Relaxed structures from a DFT study of an adlayer of (CH3)3CN on Si-terminated tetragonal WSi2(112)

They can include metastable forms and reference structures, such as a clean host or a free molecule. Learned potentials proposed many of the starting structures, and made any amorphous part.

A slab (C32H72N8Si80W32), relaxed in rev-vdW-DF2 with the first 64 atoms held:
224
Lattice="12.8777 0 0 -0.055 12.8776 0 0 0 27.5" pbc="T T F"
Si 3.079 3.092 6
Si 9.518 3.092 6
Si 6.285 6.311 6
Si 12.723 6.311 6
Si 3.051 9.531 6
Si 9.49 9.531 6
Si 6.257 12.75 6
Si 12.696 12.75 6
Si 5.51 2.3 6.67
Si 11.949 2.3 6.67
Si 2.277 5.519 6.67
Si 8.715 5.519 6.67
Si 5.482 8.739 6.67
Si 11.921 8.739 6.67
Si 2.249 11.958 6.67
Si 8.688 11.958 6.67
W 1.479 1.485 7.322
W 7.918 1.485 7.322
W 4.685 4.705 7.322
W 11.123 4.705 7.322
W 1.451 7.924 7.322
W 7.89 7.924 7.322
W 4.657 11.144 7.322
W 11.096 11.144 7.322
Si 3.887 0.671 7.973
Si 10.326 0.671 7.973
Si 0.654 3.89 7.973
Si 7.093 3.89 7.973
Si 3.86 7.109 7.973
Si 10.299 7.109 7.973
Si 0.626 10.329 7.973
Si 7.065 10.329 7.973
Si 3.085 3.098 8.643
Si 9.524 3.098 8.643
Si 6.29 6.317 8.643
Si 12.729 6.317 8.643
Si 3.057 9.537 8.643
Si 9.496 9.537 8.643
Si 6.263 12.756 8.643
Si 12.702 12.756 8.643
W 5.493 2.283 9.294
W 11.932 2.283 9.294
W 2.26 5.503 9.294
W 8.699 5.503 9.294
W 5.465 8.722 9.294
W 11.904 8.722 9.294
W 2.232 11.941 9.294
W 8.671 11.941 9.294
Si 1.462 1.469 9.946
Si 7.901 1.469 9.946
Si 4.668 4.688 9.946
Si 11.107 4.688 9.946
Si 1.435 7.907 9.946
Si 7.874 7.907 9.946
Si 4.64 11.127 9.946
Si 11.079 11.127 9.946
Si 3.893 0.676 10.616
Si 10.332 0.676 10.616
Si 0.66 3.896 10.616
Si 7.099 3.896 10.616
Si 3.866 7.115 10.616
Si 10.304 7.115 10.616
Si 0.632 10.335 10.616
Si 7.071 10.335 10.616
W 3.079 3.08 11.231
W 9.49 9.519 11.231
W 9.516 3.092 11.287
W 6.279 6.32 11.307
W 12.716 6.316 11.285
W 3.049 9.531 11.287
W 6.25 12.755 11.285
W 12.691 12.758 11.307
Si 5.455 2.276 11.93
Si 11.954 2.28 11.857
Si 2.311 5.495 11.894
Si 8.703 5.516 11.94
Si 5.488 8.719 11.856
Si 11.866 8.715 11.93
Si 8.723 11.935 11.894
Si 2.237 11.955 11.94
Si 1.564 1.521 12.679
Si 7.952 1.49 12.671
Si 4.654 4.685 12.669
Si 11.111 4.739 12.663
Si 1.486 7.929 12.672
Si 7.975 7.96 12.679
Si 11.066 11.124 12.669
Si 4.644 11.178 12.663
W 0.75 3.926 13.142
W 7.161 10.365 13.142
W 10.341 0.672 13.213
W 7.106 3.884 13.16
W 3.875 7.11 13.213
W 0.64 10.323 13.16
W 3.866 0.645 13.291
W 10.276 7.084 13.29
Si 0.048 6.239 13.789
Si 6.47 6.212 13.822
Si 0.004 12.651 13.821
Si 6.46 12.678 13.789
Si 9.489 3.05 13.892
Si 3.024 9.489 13.892
Si 11.851 2.644 14.23
Si 5.385 9.082 14.23
Si 5.301 2.589 14.343
Si 11.713 9.026 14.342
Si 2.807 2.922 14.611
Si 2.517 5.28 14.596
Si 9.22 9.359 14.611
Si 8.929 11.717 14.595
N 5.461 0.792 14.837
N 11.925 0.916 14.78
N 11.871 7.23 14.836
N 5.458 7.353 14.78
Si 8.914 5.249 15.011
Si 2.448 11.684 15.011
N 2.558 4.099 16.046
N 8.972 10.537 16.046
H 0.261 5.101 16.132
H 6.675 11.539 16.131
H 11.364 4.88 16.206
H 4.567 5.348 16.218
H 4.898 11.317 16.203
H 10.979 11.788 16.218
C 5.567 0.512 16.307
C 11.919 0.869 16.267
H 7.672 1.06 16.264
H 9.817 1.523 16.327
C 11.978 6.953 16.307
C 5.449 7.308 16.267
H 1.205 7.503 16.261
H 3.347 7.961 16.324
H 0.444 2.518 16.372
H 6.85 8.958 16.374
H 1.209 0.9 16.459
H 6.332 5.358 16.485
H 7.617 7.341 16.462
H 12.744 11.795 16.485
H 6.568 2.4 16.57
H 10.991 2.804 16.598
N 8.805 5.003 16.618
C 12.21 5.476 16.577
H 0.101 8.842 16.568
H 4.52 9.242 16.596
N 2.336 11.432 16.618
C 5.745 11.913 16.575
H 4.078 2.012 16.68
C 5.387 5.878 16.714
H 10.49 8.454 16.68
C 11.8 12.317 16.713
H 3.462 0.34 16.778
C 6.744 1.339 16.787
C 0.329 1.494 16.753
C 10.783 1.74 16.802
H 9.872 6.784 16.78
C 0.277 7.78 16.785
C 6.736 7.934 16.755
C 4.312 8.178 16.8
C 4.312 0.992 16.999
C 10.723 7.434 16.999
H 2.886 6.402 17.141
H 9.3 12.841 17.144
H 4.93 3.675 17.45
H 11.344 10.116 17.451
C 2.763 4.263 17.559
C 9.177 10.701 17.559
H 12.285 5.328 17.659
H 5.819 11.763 17.656
H 0.287 1.532 17.843
H 5.237 5.85 17.795
H 6.692 7.973 17.845
H 11.651 12.289 17.795
H 6.882 1.224 17.869
H 10.698 1.621 17.891
C 2.498 5.731 17.902
H 0.417 7.666 17.866
H 4.226 8.061 17.889
C 8.909 12.168 17.903
H 8.429 2.686 17.975
H 1.424 5.902 17.988
H 1.962 9.122 17.987
H 7.834 12.338 17.985
H 4.482 1.008 18.083
H 0.699 3.728 18.122
H 6.939 3.666 18.052
C 8.776 4.818 18.066
H 10.893 7.451 18.084
H 0.472 10.102 18.06
H 7.113 10.165 18.122
C 2.31 11.254 18.068
C 4.12 3.788 18.173
H 10.765 3.863 18.244
C 10.534 10.229 18.173
H 4.298 10.299 18.24
H 1.902 2.418 18.342
H 8.316 8.854 18.337
C 1.732 3.495 18.397
C 7.963 3.57 18.422
C 8.146 9.931 18.395
C 1.497 10.009 18.43
H 2.238 0.497 18.633
H 7.074 6.091 18.624
H 8.646 6.936 18.64
H 0.611 12.531 18.627
H 3.99 2.829 18.68
C 10.155 4.615 18.749
H 10.405 9.27 18.683
C 3.69 11.05 18.747
H 10.719 5.549 18.819
C 8.139 5.988 18.848
H 4.255 11.984 18.818
C 1.676 12.428 18.847
H 4.448 4.499 18.943
H 2.954 5.998 18.868
H 10.861 10.941 18.943
H 9.361 12.434 18.87
H 1.882 3.794 19.448
H 8.297 10.227 19.448
H 7.921 3.429 19.515
H 1.455 9.873 19.524
H 9.976 4.266 19.778
H 3.513 10.701 19.776
H 8.236 5.786 19.926
H 1.778 12.23 19.926

A slab (C32H72N8Si80W32), relaxed in rev-vdW-DF2 with the first 64 atoms held:
224
Lattice="12.8777 0 0 -0.055 12.8776 0 0 0 27.5" pbc="T T F"
Si 3.079 3.092 6
Si 9.518 3.092 6
Si 6.285 6.311 6
Si 12.723 6.311 6
Si 3.051 9.531 6
Si 9.49 9.531 6
Si 6.257 12.75 6
Si 12.696 12.75 6
Si 5.51 2.3 6.67
Si 11.949 2.3 6.67
Si 2.277 5.519 6.67
Si 8.715 5.519 6.67
Si 5.482 8.739 6.67
Si 11.921 8.739 6.67
Si 2.249 11.958 6.67
Si 8.688 11.958 6.67
W 1.479 1.485 7.322
W 7.918 1.485 7.322
W 4.685 4.705 7.322
W 11.123 4.705 7.322
W 1.451 7.924 7.322
W 7.89 7.924 7.322
W 4.657 11.144 7.322
W 11.096 11.144 7.322
Si 3.887 0.671 7.973
Si 10.326 0.671 7.973
Si 0.654 3.89 7.973
Si 7.093 3.89 7.973
Si 3.86 7.109 7.973
Si 10.299 7.109 7.973
Si 0.626 10.329 7.973
Si 7.065 10.329 7.973
Si 3.085 3.098 8.643
Si 9.524 3.098 8.643
Si 6.29 6.317 8.643
Si 12.729 6.317 8.643
Si 3.057 9.537 8.643
Si 9.496 9.537 8.643
Si 6.263 12.756 8.643
Si 12.702 12.756 8.643
W 5.493 2.283 9.294
W 11.932 2.283 9.294
W 2.26 5.503 9.294
W 8.699 5.503 9.294
W 5.465 8.722 9.294
W 11.904 8.722 9.294
W 2.232 11.941 9.294
W 8.671 11.941 9.294
Si 1.462 1.469 9.946
Si 7.901 1.469 9.946
Si 4.668 4.688 9.946
Si 11.107 4.688 9.946
Si 1.435 7.907 9.946
Si 7.874 7.907 9.946
Si 4.64 11.127 9.946
Si 11.079 11.127 9.946
Si 3.893 0.676 10.616
Si 10.332 0.676 10.616
Si 0.66 3.896 10.616
Si 7.099 3.896 10.616
Si 3.866 7.115 10.616
Si 10.304 7.115 10.616
Si 0.632 10.335 10.616
Si 7.071 10.335 10.616
W 3.078 3.08 11.231
W 9.49 9.518 11.231
W 9.515 3.092 11.287
W 6.279 6.32 11.307
W 12.716 6.316 11.285
W 3.049 9.531 11.287
W 6.25 12.754 11.285
W 12.691 12.758 11.307
Si 5.454 2.276 11.93
Si 11.955 2.28 11.856
Si 2.312 5.495 11.894
Si 8.703 5.516 11.94
Si 5.488 8.719 11.856
Si 11.866 8.715 11.93
Si 8.723 11.934 11.894
Si 2.236 11.954 11.94
Si 1.563 1.522 12.681
Si 7.952 1.491 12.673
Si 4.654 4.685 12.67
Si 11.112 4.74 12.661
Si 1.486 7.93 12.673
Si 7.975 7.961 12.68
Si 11.065 11.124 12.67
Si 4.646 11.178 12.661
W 0.75 3.926 13.142
W 7.161 10.365 13.142
W 10.342 0.672 13.212
W 7.105 3.884 13.161
W 3.874 7.11 13.212
W 0.639 10.323 13.161
W 3.865 0.645 13.29
W 10.276 7.084 13.29
Si 0.053 6.242 13.789
Si 6.469 6.213 13.823
Si 0.004 12.652 13.822
Si 6.465 12.681 13.789
Si 9.489 3.051 13.89
Si 3.023 9.491 13.891
Si 11.85 2.645 14.229
Si 5.383 9.083 14.23
Si 5.3 2.585 14.343
Si 11.713 9.024 14.342
Si 2.806 2.92 14.616
Si 2.517 5.278 14.597
Si 9.218 9.358 14.613
Si 8.929 11.717 14.597
N 5.458 0.787 14.836
N 11.923 0.916 14.779
N 11.869 7.226 14.835
N 5.456 7.354 14.78
Si 8.912 5.25 15.01
Si 2.446 11.693 15.01
N 2.557 4.098 16.049
N 8.97 10.535 16.048
H 0.259 5.095 16.13
H 6.663 11.528 16.127
H 11.361 4.876 16.204
H 4.564 5.349 16.217
H 4.886 11.315 16.206
H 10.976 11.789 16.217
C 5.566 0.507 16.307
C 11.908 0.873 16.267
H 7.673 1.047 16.261
H 9.802 1.51 16.313
C 11.977 6.947 16.307
C 5.444 7.309 16.267
H 1.205 7.495 16.261
H 3.34 7.957 16.319
H 0.423 2.53 16.38
H 6.841 8.962 16.377
H 1.196 0.916 16.468
H 6.329 5.361 16.483
H 7.61 7.347 16.465
H 12.741 11.803 16.484
H 6.573 2.392 16.563
H 10.965 2.802 16.59
N 8.804 5.005 16.617
C 12.208 5.471 16.576
H 0.101 8.835 16.564
H 4.509 9.242 16.595
N 2.337 11.449 16.617
C 5.737 11.907 16.575
H 4.09 2.017 16.684
C 5.384 5.879 16.713
H 10.494 8.452 16.682
C 11.795 12.32 16.713
H 3.459 0.351 16.783
C 6.746 1.33 16.783
C 0.312 1.504 16.76
C 10.763 1.736 16.793
H 9.871 6.783 16.782
C 0.277 7.774 16.783
C 6.728 7.937 16.757
C 4.303 8.177 16.797
C 4.315 0.995 17.002
C 10.724 7.431 17
H 2.882 6.402 17.151
H 9.302 12.838 17.164
H 11.345 10.115 17.445
H 4.931 3.678 17.452
C 2.764 4.261 17.563
C 9.177 10.695 17.562
H 12.282 5.321 17.657
H 5.814 11.757 17.656
H 5.234 5.852 17.795
H 6.683 7.975 17.848
H 11.645 12.293 17.795
H 6.886 1.219 17.865
H 0.264 1.543 17.85
H 10.674 1.619 17.883
C 2.493 5.727 17.909
H 0.417 7.663 17.865
H 4.215 8.058 17.886
C 8.903 12.159 17.913
H 8.422 2.686 17.976
H 6.934 3.67 18.037
H 1.419 5.895 17.992
H 1.952 9.131 17.975
H 0.464 10.115 18.034
H 7.827 12.326 17.983
H 4.488 1.009 18.086
H 0.702 3.724 18.13
C 8.772 4.818 18.065
H 10.895 7.446 18.085
H 7.117 10.154 18.131
C 2.304 11.262 18.065
C 4.122 3.791 18.175
H 10.76 3.859 18.24
C 10.538 10.228 18.171
H 4.289 10.299 18.242
H 1.904 2.411 18.333
H 8.322 8.841 18.328
C 1.736 3.487 18.398
C 7.954 3.573 18.417
C 8.152 9.917 18.397
C 1.484 10.018 18.416
H 2.236 0.503 18.637
H 7.074 6.095 18.626
H 8.648 6.936 18.639
H 0.607 12.541 18.625
H 3.996 2.832 18.685
C 10.15 4.608 18.748
H 10.414 9.269 18.683
C 3.68 11.05 18.749
H 10.716 5.542 18.824
C 8.139 5.99 18.848
H 4.248 11.982 18.824
C 1.671 12.435 18.847
H 4.449 4.503 18.945
H 2.945 5.992 18.877
H 10.867 10.942 18.938
H 9.342 12.417 18.888
H 7.901 3.434 19.51
H 1.891 3.778 19.451
H 1.429 9.878 19.508
H 8.307 10.205 19.45
H 9.97 4.255 19.775
H 3.498 10.698 19.776
H 8.238 5.787 19.926
H 1.77 12.233 19.925

A slab (C32H72N8Si80W32), relaxed in rev-vdW-DF2 with the first 64 atoms held:
224
Lattice="12.8777 0 0 -0.055 12.8776 0 0 0 27.5" pbc="T T F"
Si 3.079 3.092 6
Si 9.518 3.092 6
Si 6.285 6.311 6
Si 12.723 6.311 6
Si 3.051 9.531 6
Si 9.49 9.531 6
Si 6.257 12.75 6
Si 12.696 12.75 6
Si 5.51 2.3 6.67
Si 11.949 2.3 6.67
Si 2.277 5.519 6.67
Si 8.715 5.519 6.67
Si 5.482 8.739 6.67
Si 11.921 8.739 6.67
Si 2.249 11.958 6.67
Si 8.688 11.958 6.67
W 1.479 1.485 7.322
W 7.918 1.485 7.322
W 4.685 4.705 7.322
W 11.123 4.705 7.322
W 1.451 7.924 7.322
W 7.89 7.924 7.322
W 4.657 11.144 7.322
W 11.096 11.144 7.322
Si 3.887 0.671 7.973
Si 10.326 0.671 7.973
Si 0.654 3.89 7.973
Si 7.093 3.89 7.973
Si 3.86 7.109 7.973
Si 10.299 7.109 7.973
Si 0.626 10.329 7.973
Si 7.065 10.329 7.973
Si 3.085 3.098 8.643
Si 9.524 3.098 8.643
Si 6.29 6.317 8.643
Si 12.729 6.317 8.643
Si 3.057 9.537 8.643
Si 9.496 9.537 8.643
Si 6.263 12.756 8.643
Si 12.702 12.756 8.643
W 5.493 2.283 9.294
W 11.932 2.283 9.294
W 2.26 5.503 9.294
W 8.699 5.503 9.294
W 5.465 8.722 9.294
W 11.904 8.722 9.294
W 2.232 11.941 9.294
W 8.671 11.941 9.294
Si 1.462 1.469 9.946
Si 7.901 1.469 9.946
Si 4.668 4.688 9.946
Si 11.107 4.688 9.946
Si 1.435 7.907 9.946
Si 7.874 7.907 9.946
Si 4.64 11.127 9.946
Si 11.079 11.127 9.946
Si 3.893 0.676 10.616
Si 10.332 0.676 10.616
Si 0.66 3.896 10.616
Si 7.099 3.896 10.616
Si 3.866 7.115 10.616
Si 10.304 7.115 10.616
Si 0.632 10.335 10.616
Si 7.071 10.335 10.616
W 3.077 3.08 11.234
W 9.486 9.523 11.228
W 9.515 3.089 11.293
W 6.277 6.324 11.309
W 12.715 6.312 11.292
W 3.059 9.53 11.29
W 6.253 12.756 11.288
W 12.692 12.757 11.283
Si 5.455 2.281 11.928
Si 11.953 2.279 11.859
Si 2.304 5.493 11.907
Si 8.704 5.516 11.938
Si 5.486 8.719 11.875
Si 11.871 8.711 11.912
Si 8.723 11.934 11.892
Si 2.246 11.953 11.942
Si 1.589 1.542 12.691
Si 7.969 1.496 12.665
Si 4.643 4.7 12.663
Si 11.101 4.741 12.684
Si 1.481 7.918 12.683
Si 7.961 7.958 12.676
Si 11.073 11.122 12.658
Si 4.658 11.164 12.665
W 0.719 3.922 13.137
W 7.096 3.89 13.146
W 0.644 10.307 13.141
W 10.356 0.661 13.221
W 3.872 7.114 13.215
W 7.165 10.367 13.16
W 3.889 0.638 13.315
W 10.264 7.106 13.261
Si 6.455 6.207 13.829
Si 0.047 6.258 13.827
Si 0.08 12.634 13.765
Si 6.442 12.677 13.773
Si 9.494 3.048 13.902
Si 3.022 9.488 13.905
Si 11.861 2.594 14.247
Si 5.276 2.623 14.33
Si 11.704 9.036 14.305
Si 5.399 9.059 14.276
Si 2.776 2.973 14.647
Si 2.377 5.317 14.625
Si 9.215 9.372 14.583
Si 8.984 11.73 14.592
N 12.008 0.857 14.757
N 11.808 7.246 14.825
N 5.433 7.316 14.813
N 5.562 0.861 14.852
Si 8.736 5.187 15.008
Si 2.727 11.727 15.025
H 1.496 0.698 16.01
H 8.017 1.002 16.028
N 9.061 10.569 16.031
N 2.289 4.098 16.069
H 4.298 5.277 16.108
C 12.216 0.747 16.232
H 0.794 2.333 16.197
H 11.104 4.974 16.16
H 6.822 11.59 16.185
H 11.151 11.728 16.248
C 5.873 0.661 16.314
H 7.081 2.482 16.282
H 0.001 5.151 16.291
C 11.769 7.023 16.304
C 5.316 7.183 16.297
H 3.243 7.895 16.272
H 0.051 11.612 16.322
H 6.05 5.175 16.425
H 0.996 7.551 16.411
H 5.043 11.526 16.37
C 0.723 1.288 16.515
H 10.188 1.452 16.537
H 6.797 8.725 16.542
C 7.168 1.428 16.587
N 8.464 4.957 16.602
C 11.915 5.553 16.629
H 9.623 6.901 16.593
H 7.454 7.06 16.647
H 10.284 8.562 16.561
H 12.767 8.904 16.593
H 4.441 9.148 16.599
N 2.739 11.642 16.645
H 11.426 2.697 16.674
C 5.131 5.733 16.652
C 5.955 12.066 16.656
C 12.055 12.189 16.66
H 4.677 2.348 16.799
C 4.193 8.088 16.789
C 11.203 1.641 16.907
C 10.47 7.533 16.876
C 6.603 7.706 16.903
C 0.039 7.85 16.86
H 3.812 0.78 16.954
C 4.769 1.298 17.113
H 2.704 6.345 17.126
H 9.613 12.825 17.379
H 11.399 10.014 17.465
H 0.933 1.233 17.58
C 2.247 4.264 17.601
H 2.093 9.205 17.592
C 9.255 10.682 17.555
H 7.398 1.4 17.66
H 0.093 3.659 17.681
H 11.841 5.423 17.717
H 4.927 5.658 17.722
H 6.072 11.974 17.741
H 9.104 2.625 17.817
H 0.689 10.262 17.848
H 12.021 12.147 17.752
H 6.531 3.628 17.892
C 2.236 5.765 17.918
H 4.062 7.97 17.874
H 7.975 12.395 17.887
H 11.233 1.529 18
H 4.385 3.857 18.044
C 8.465 4.688 18.035
H 1.215 6.125 18.042
H 10.554 7.538 17.965
H 6.502 7.734 17.998
H 0.104 7.782 17.955
H 7.173 10.132 17.991
C 2.589 11.271 18.041
C 9.025 12.131 17.977
H 10.435 3.787 18.071
H 8.349 8.793 18.131
H 5.022 1.291 18.184
C 1.701 10.032 18.191
C 10.607 10.206 18.187
H 4.574 10.286 18.201
C 0.98 3.684 18.31
C 8.19 9.863 18.29
H 3.266 2.509 18.362
C 9.412 3.525 18.354
C 3.383 3.594 18.383
C 7.072 4.281 18.583
H 1.154 2.677 18.698
H 8.425 6.791 18.726
H 0.893 12.528 18.683
H 2.543 0.454 18.809
H 6.459 5.164 18.793
H 10.457 9.291 18.768
C 3.933 10.976 18.758
H 2.772 5.973 18.857
H 10.005 5.982 18.937
H 10.975 10.962 18.892
H 4.49 11.903 18.941
C 1.952 12.379 18.918
C 8.918 5.843 18.965
H 9.311 12.261 19.032
H 0.76 4.321 19.181
H 1.638 9.708 19.244
H 9.402 3.309 19.436
H 3.291 3.903 19.438
H 8.294 10.058 19.37
H 7.204 3.742 19.535
H 3.715 10.523 19.737
H 8.653 5.576 20
H 2.015 12.076 19.975

A slab (C32H72N8Si80W32), relaxed in rev-vdW-DF2 with the first 64 atoms held:
224
Lattice="12.8777 0 0 -0.055 12.8776 0 0 0 27.5" pbc="T T F"
Si 3.079 3.092 6
Si 9.518 3.092 6
Si 6.285 6.311 6
Si 12.723 6.311 6
Si 3.051 9.531 6
Si 9.49 9.531 6
Si 6.257 12.75 6
Si 12.696 12.75 6
Si 5.51 2.3 6.67
Si 11.949 2.3 6.67
Si 2.277 5.519 6.67
Si 8.715 5.519 6.67
Si 5.482 8.739 6.67
Si 11.921 8.739 6.67
Si 2.249 11.958 6.67
Si 8.688 11.958 6.67
W 1.479 1.485 7.322
W 7.918 1.485 7.322
W 4.685 4.705 7.322
W 11.123 4.705 7.322
W 1.451 7.924 7.322
W 7.89 7.924 7.322
W 4.657 11.144 7.322
W 11.096 11.144 7.322
Si 3.887 0.671 7.973
Si 10.326 0.671 7.973
Si 0.654 3.89 7.973
Si 7.093 3.89 7.973
Si 3.86 7.109 7.973
Si 10.299 7.109 7.973
Si 0.626 10.329 7.973
Si 7.065 10.329 7.973
Si 3.085 3.098 8.643
Si 9.524 3.098 8.643
Si 6.29 6.317 8.643
Si 12.729 6.317 8.643
Si 3.057 9.537 8.643
Si 9.496 9.537 8.643
Si 6.263 12.756 8.643
Si 12.702 12.756 8.643
W 5.493 2.283 9.294
W 11.932 2.283 9.294
W 2.26 5.503 9.294
W 8.699 5.503 9.294
W 5.465 8.722 9.294
W 11.904 8.722 9.294
W 2.232 11.941 9.294
W 8.671 11.941 9.294
Si 1.462 1.469 9.946
Si 7.901 1.469 9.946
Si 4.668 4.688 9.946
Si 11.107 4.688 9.946
Si 1.435 7.907 9.946
Si 7.874 7.907 9.946
Si 4.64 11.127 9.946
Si 11.079 11.127 9.946
Si 3.893 0.676 10.616
Si 10.332 0.676 10.616
Si 0.66 3.896 10.616
Si 7.099 3.896 10.616
Si 3.866 7.115 10.616
Si 10.304 7.115 10.616
Si 0.632 10.335 10.616
Si 7.071 10.335 10.616
W 3.079 3.099 11.309
W 9.522 3.087 11.272
W 6.284 6.321 11.288
W 12.724 6.312 11.273
W 3.052 9.538 11.309
W 9.494 9.526 11.272
W 6.256 12.76 11.288
W 12.696 12.751 11.273
Si 5.527 2.298 11.893
Si 11.943 2.293 11.944
Si 2.243 5.512 11.906
Si 8.758 5.508 11.926
Si 5.499 8.736 11.893
Si 11.915 8.732 11.944
Si 8.731 11.947 11.926
Si 2.216 11.951 11.906
Si 4.696 4.732 12.649
Si 4.669 11.171 12.649
Si 1.45 1.508 12.693
Si 7.968 1.495 12.684
Si 11.125 4.673 12.741
Si 1.423 7.946 12.693
Si 7.94 7.934 12.684
Si 11.097 11.111 12.741
W 7.133 3.894 13.116
W 7.105 10.333 13.116
W 3.916 0.684 13.175
W 10.361 0.691 13.168
W 0.638 3.905 13.214
W 3.889 7.123 13.175
W 10.334 7.13 13.168
W 0.61 10.344 13.214
Si 6.577 6.197 13.832
Si 6.549 12.636 13.832
Si 3.213 3.038 13.868
Si 9.439 3.127 13.889
Si 12.647 6.291 13.92
Si 3.185 9.477 13.868
Si 9.412 9.566 13.889
Si 12.62 12.73 13.92
Si 2.101 5.785 14.347
Si 2.073 12.224 14.347
Si 5.522 2.49 14.361
Si 5.494 8.929 14.361
N 5.471 0.738 14.848
Si 11.621 2.559 14.822
N 5.444 7.177 14.848
Si 11.593 8.998 14.822
N 2.204 4.071 14.946
Si 9.15 5.67 14.902
N 2.177 10.51 14.946
Si 9.122 12.109 14.902
H 2.18 1.664 15.609
H 2.153 8.103 15.609
H 5.092 4.795 15.724
H 5.064 11.234 15.724
H 0.557 2.158 16.102
H 0.53 8.596 16.102
H 6.776 5.213 16.154
H 6.749 11.652 16.155
C 5.411 0.375 16.328
C 5.383 6.814 16.328
H 3.269 0.064 16.427
C 1.608 2.212 16.366
N 11.403 2.519 16.448
C 2.024 3.661 16.398
C 5.728 5.356 16.419
H 3.242 6.503 16.427
C 1.581 8.651 16.366
N 11.376 8.958 16.448
C 1.996 10.1 16.398
C 5.7 11.795 16.419
N 8.973 5.713 16.515
N 8.946 12.152 16.515
H 0.001 4.468 16.569
H -0.027 10.907 16.569
H 0.09 0.497 16.673
H 7.425 1.136 16.687
H 7.407 3.665 16.653
H 0.063 6.936 16.673
H 7.397 7.575 16.687
H 7.38 10.104 16.653
H 9.024 2.987 16.808
H 4.18 3.421 16.794
H 1.352 5.623 16.839
H 11.315 6.264 16.815
H 8.997 9.426 16.808
H 4.152 9.86 16.794
H 1.325 12.061 16.839
H 11.288 12.702 16.815
C 4.059 0.634 16.929
H 3.817 1.685 16.858
H 6.092 2.325 16.861
C 4.031 7.073 16.929
H 3.789 8.124 16.859
H 6.065 8.763 16.861
C 6.395 1.283 17.04
C 1.001 4.594 17
C 6.368 7.721 17.04
C 0.973 11.032 17
C 12.113 0.404 17.338
H 1.757 1.713 17.326
C 8.249 3.56 17.335
C 3.277 3.824 17.257
C 12.086 6.843 17.338
H 1.729 8.151 17.326
C 8.221 9.999 17.335
C 3.25 10.263 17.257
H 5.569 4.965 17.427
H 5.541 11.404 17.427
H 3.455 4.869 17.504
H 3.428 11.308 17.504
H 9.53 1.04 17.742
C 11.567 1.779 17.697
C 8.794 4.925 17.729
H 9.503 7.479 17.742
C 11.54 8.217 17.697
C 8.766 11.363 17.729
H 10.85 4.252 17.767
H 10.822 10.69 17.767
H 4.076 0.364 17.998
H 4.049 6.803 17.998
H 6.367 1.125 18.125
H 0.935 4.456 18.085
H 6.339 7.564 18.125
H 0.907 10.894 18.085
H 7.919 2.989 18.214
H 3.108 3.289 18.205
H 12.404 6.295 18.235
H 7.891 9.428 18.214
H 3.081 9.728 18.205
H 12.376 12.733 18.235
C 10.23 1.54 18.418
C 10.136 4.729 18.445
C 10.203 7.979 18.418
C 10.108 11.168 18.445
H 0.65 2.457 18.548
H 0.623 8.896 18.548
H 6.828 5.593 18.55
H 6.8 12.032 18.55
C 12.47 2.407 18.804
H 9.795 2.454 18.802
C 7.883 5.555 18.818
H 10.538 5.671 18.801
C 12.442 8.845 18.804
H 9.768 8.893 18.802
C 7.855 11.994 18.818
H 10.51 12.11 18.801
H 8.239 0.126 19.091
H 12.134 3.407 19.096
H 8.211 6.564 19.09
H 12.106 9.846 19.096
H 10.419 0.904 19.293
H 9.984 4.104 19.334
H 10.391 7.343 19.292
H 9.957 10.543 19.334
H 12.388 1.76 19.692
H 7.962 4.924 19.717
H 12.361 8.199 19.692
H 7.935 11.363 19.717
